Relaxed structures from a DFT study of the aqueous equilibrium [Au(H2O)2]⁺ + C2H2N3⁻ ⇌ [Au(C2H3N3)(OH)] + H2O; ligand, in any protonation state: 1,2,4-triazole

They can include metastable forms and fragments. Learned potentials proposed many of the starting structures.

A dissolved species (1 Au, 2 C, 4 H, 3 N and 1 O atoms, singlet), relaxed in B3LYP-D4 in a continuum of water:
11
pbc="F F F"
Au 1.274 -1.448 -0.433
C -1.472 -0.124 -0.079
N -0.108 0.001 -0.074
C 0.117 1.285 0.223
N -1.065 1.878 0.384
N -2.081 1.008 0.198
H -1.991 -1.057 -0.289
H 1.082 1.777 0.322
O 2.634 -2.864 -0.851
H -1.242 2.856 0.617
H 2.853 -3.312 -0.019

A dissolved species (1 Au, 2 C, 4 H, 3 N and 1 O atoms, singlet), relaxed in B3LYP-D4 in a continuum of water:
11
pbc="F F F"
Au 0.72 0.012 1.264
C -0.096 0.376 -1.627
N -1.092 0.125 -2.481
C -1.998 -0.517 -1.699
N -1.614 -0.667 -0.437
N -0.381 -0.086 -0.396
H 0.836 0.888 -1.864
H -2.96 -0.882 -2.061
O 1.84 0.1 3.032
H 2.049 1.012 3.303
H 2.696 -0.36 2.965

A dissolved species (1 Au, 2 C, 4 H, 3 N and 1 O atoms, singlet), relaxed in B3LYP-D4 in a continuum of water:
11
pbc="F F F"
Au 1.463 1.183 0.615
C -0.455 -1.15 0.26
N -0.108 0.095 -0.081
C -1.043 0.477 -1.008
N -1.931 -0.465 -1.243
N -1.543 -1.476 -0.438
H 0.045 -1.798 0.976
H -1.047 1.451 -1.493
O 2.977 2.318 1.286
H 3.699 1.722 1.537
H -2.057 -2.357 -0.411

A dissolved species (1 Au, 2 C, 4 H, 3 N and 1 O atoms, singlet), relaxed in B3LYP-D4 in a continuum of water:
11
pbc="F F F"
Au -0.75 1.482 1.399
C -0.252 -0.166 -1.091
N 0.558 -1.151 -1.529
C 1.385 -1.459 -0.492
N 1.111 -0.707 0.546
N 0.076 0.108 0.16
H -1.036 0.312 -1.674
H 2.158 -2.225 -0.538
O -1.513 2.886 2.615
H 0.547 -1.578 -2.456
H -2.282 2.499 3.061

A dissolved species (1 Au, 2 C, 4 H, 3 N and 1 O atoms, singlet), relaxed in B3LYP-D4 in a continuum of water:
11
pbc="F F F"
Au -0.705 -0.024 -1.846
C 0.549 0.935 0.751
N -0.071 -0.045 0.087
C -0.18 -1.067 0.993
N 0.338 -0.759 2.162
N 0.789 0.501 1.988
H 0.82 1.918 0.371
H -0.644 -2.025 0.767
O -1.385 0.028 -3.735
H -0.759 -0.469 -4.284
H 1.249 1.007 2.746

A dissolved species (1 Au, 2 C, 4 H, 3 N and 1 O atoms, singlet), relaxed in B3LYP-D4 in a continuum of water:
11
pbc="F F F"
Au 0.646 0.588 1.164
C -1.962 -0.514 -1.741
N -0.914 -1.209 -2.252
C 0.065 -0.941 -1.383
N -0.365 -0.129 -0.4
N -1.68 0.151 -0.627
H -2.954 -0.494 -2.193
H 1.087 -1.315 -1.435
O 1.665 1.364 2.822
H 1.922 0.678 3.465
H 2.491 1.821 2.58

A dissolved species with 12 outer waters (1 Au, 2 C, 28 H, 3 N and 13 O atoms, singlet), relaxed in B3LYP-D4 in a continuum of water:
47
pbc="F F F"
Au 0.954 -2.393 -1.218
C -0.463 -1.616 1.427
N 0.115 -1.262 0.24
C 0.013 0.073 0.194
N -0.594 0.483 1.301
N -0.903 -0.566 2.092
H -0.55 -2.641 1.78
H 0.35 0.722 -0.611
O 1.804 -3.371 -2.762
H -0.812 1.478 1.538
H 1.945 -4.317 -2.546
O -1.032 3.192 1.383
H -0.911 3.292 0.401
H -0.328 3.718 1.793
O 3.769 -1.722 -3.472
H 4.633 -2.095 -3.24
H 3.101 -2.418 -3.205
O -0.776 3.291 -1.307
H -0.635 4.164 -1.704
H -0.173 2.677 -1.802
O -1.507 1.36 6.347
H -1.726 2.29 6.089
H -0.54 1.312 6.317
O -2.752 0.221 4.118
H -2.074 -0.143 3.505
H -2.255 0.526 4.912
O -3.215 2.768 3.108
H -2.509 2.93 2.448
H -3.085 1.831 3.396
O 0.388 -2.602 -4.869
H -0.264 -3.28 -5.097
H 0.904 -2.981 -4.098
O 0.775 1.601 -2.781
H 0.228 0.868 -3.149
H 1.61 1.177 -2.471
O -2.347 3.834 5.474
H -1.644 4.476 5.297
H -2.66 3.537 4.58
O 3.116 0.415 -1.873
H 3.369 -0.357 -2.443
H 2.876 0.015 -1.022
O -0.857 -0.394 -3.81
H -0.419 -1.188 -4.211
H -1.396 -0.021 -4.523
O 2.217 -6.121 -2.195
H 1.403 -6.525 -1.855
H 2.858 -6.238 -1.476

A dissolved species with 12 outer waters (1 Au, 2 C, 28 H, 3 N and 13 O atoms, singlet), relaxed in B3LYP-D4 in a continuum of water:
47
pbc="F F F"
Au -0.336 0.759 0.688
C -0.093 -1.549 -1.234
N 0.532 -1.894 -2.375
C 1.301 -0.832 -2.724
N 1.165 0.134 -1.843
N 0.282 -0.324 -0.904
H -0.792 -2.176 -0.684
H 1.934 -0.795 -3.608
O -1.026 1.831 2.255
H 0.395 -2.808 -2.87
H -0.431 1.657 3.018
O 2.841 1.401 2.344
H 2.62 2.203 1.803
H 2.573 0.655 1.786
O -2.594 -4.347 -2.158
H -2.614 -3.873 -1.287
H -3.272 -3.914 -2.698
O -2.593 -3.107 0.285
H -3.004 -2.203 0.305
H -3.088 -3.627 0.935
O 2.133 2.75 -1.718
H 1.524 3.279 -2.256
H 1.789 1.821 -1.782
O -0.296 4.334 1.722
H -0.641 3.411 1.91
H -0.858 4.676 1.01
O 0.9 1.473 4.298
H 1.639 1.411 3.642
H 0.878 0.607 4.732
O -3.659 -0.591 0.232
H -3.069 -0.103 -0.363
H -3.594 -0.104 1.094
O -0.153 -4.37 -3.311
H -0.242 -4.571 -4.255
H -1.075 -4.388 -2.933
O -3.423 0.74 2.611
H -2.533 1.196 2.526
H -4.07 1.453 2.719
O 2.216 3.617 0.879
H 2.146 3.319 -0.063
H 1.306 3.909 1.139
O 4.1 5.59 1.203
H 3.732 6.398 0.816
H 3.399 4.905 1.067
O 1.668 -5.828 -1.802
H 0.998 -5.371 -2.36
H 1.388 -6.755 -1.792
